Relaxed structures: R-3c CaCO3(21-34) on F-43m SiC(110)

1 cell of CaCO3(21-34) on 6 of SiC(110), with [01-1-1] along [1-10]; the film is strained by +4.8% and −3.7% in the plane and +0.7% along its normal. The learned potential PET-MAD placed the film on the substrate, for up to three pairs of terminations. DFT then relaxed up to 6 Å on each side of the interface, with the rest of the substrate held and the rest of the film rigid, and the same atoms of each slab alone.

The strained slab of R-3c CaCO3(21-34) alone (24 C, 24 Ca and 72 O atoms), relaxed in r2SCAN+rVV10:
120
Lattice="-6.1523 0 0 -3.0762 -13.051 0 0 0 32" pbc="T T F"
O -6.384 -8.201 6.673
O -6.943 -10.316 7.274
C -6.695 -9.09 7.504
O -5.976 -4.065 7.703
O -3.115 -7.138 7.852
Ca -7.077 -6.366 7.866
O -2.013 -4.179 7.916
C -0.932 -3.484 7.964
Ca -2.316 -0.327 8.134
O -0.991 -2.227 8.322
O -7.541 -12.702 8.695
O -3.991 -1.805 8.727
O -6.866 -8.698 8.792
Ca -8.41 -10.468 9.086
C -3.207 -7.328 9.095
Ca -4.017 -4.223 9.061
C -4.616 -0.811 9.241
O -4.345 -11.642 9.302
O -3.553 -8.477 9.597
O -2.913 -6.346 9.909
O -5.819 -6.225 9.885
O -5.289 -0.926 10.331
C -4.813 -11.916 10.472
Ca -5.569 -8.59 10.627
O -5.855 -4.113 10.579
Ca -0.959 -2.193 10.743
O -2.208 -0.077 10.652
C -6.14 -5.35 10.774
O -2.929 -3.316 11.01
O -4.865 -11.045 11.399
O -7.848 -10.925 11.379
O -7.556 -8.758 11.848
O -6.712 -5.71 11.865
C -7.934 -9.931 12.198
Ca -2.599 -6.686 12.178
C -3.374 -3.445 12.208
Ca -4.157 -0.119 12.166
O -4.58 -7.791 12.555
O -3.718 -4.609 12.636
O -6.5 -2.445 12.939
O -3.462 -2.403 12.98
O -0.084 -0.241 13.281
O -8.402 -10.116 13.387
Ca -4.273 -11.186 13.728
C -5.046 -7.915 13.745
Ca -5.811 -4.663 13.727
C -0.424 -1.409 13.71
O -6.299 -12.257 14.067
O -5.384 -9.085 14.174
O -5.128 -6.879 14.517
O -2.013 -6.921 14.476
O -1.75 -4.717 14.819
O -0.839 -1.541 14.924
C -2.089 -5.886 15.247
C -6.712 -12.391 15.283
Ca -7.477 -9.139 15.264
Ca -2.862 -2.611 15.265
O -4.888 -3.682 15.604
O -3.974 -0.51 15.711
O -3.679 -11.397 16.014
O -6.794 -11.355 16.055
O -3.416 -9.193 16.356
O -2.505 -6.017 16.462
C -3.755 -10.361 16.785
Ca -4.528 -7.087 16.803
C -5.302 -3.816 16.82
Ca -6.066 -0.564 16.802
O -6.554 -8.158 17.142
O -5.639 -4.986 17.249
O -5.384 -2.78 17.592
O -2.269 -2.822 17.551
O -2.006 -0.618 17.894
O -4.17 -10.493 17.999
Ca -6.194 -11.563 18.34
Ca -1.58 -5.039 18.339
C -2.345 -1.786 18.322
C -6.968 -8.292 18.358
O -8.22 -12.634 18.679
O -7.305 -9.461 18.786
O -7.049 -7.256 19.13
O -3.934 -7.298 19.088
O -3.671 -5.094 19.431
O -2.76 -1.918 19.536
C -4.026 -6.263 19.848
C -8.706 -12.871 19.855
Ca -3.255 -9.575 19.908
Ca -4.749 -3.037 19.986
O -6.001 -1.029 20.131
O -6.741 -4.22 20.307
O -5.578 -11.592 20.556
O -8.825 -11.914 20.719
O -4.504 -6.372 21.032
O -5.209 -9.556 21.342
Ca -1.82 -0.806 21.307
Ca -6.588 -7.266 21.403
C -1.199 -4.212 21.435
C -5.711 -10.721 21.458
O -2.136 -8.763 21.814
O -1.737 -5.299 21.826
O -1.244 -3.103 22.072
O -3.91 -1.151 22.088
O -4.229 -3.322 22.365
O -6.334 -10.992 22.54
C -4.29 -2.147 22.84
Ca -8.164 -12.355 22.935
C -2.815 -8.995 22.867
Ca -3.683 -5.697 23.178
O -2.908 -10.2 23.305
O -1.016 -0.235 23.361
O -3.431 -8.094 23.504
O -6.132 -7.166 23.694
Ca -5.066 -9.748 24.02
O -4.767 -1.886 23.993
C -6.642 -5.991 24.146
O -5.849 -4.979 24.084
Ca -6.79 -2.834 24.265
O -1.64 -5.864 24.635
C -1.513 -0.005 24.593
O -4.908 -11.865 24.892
O -1.633 -1.014 25.338
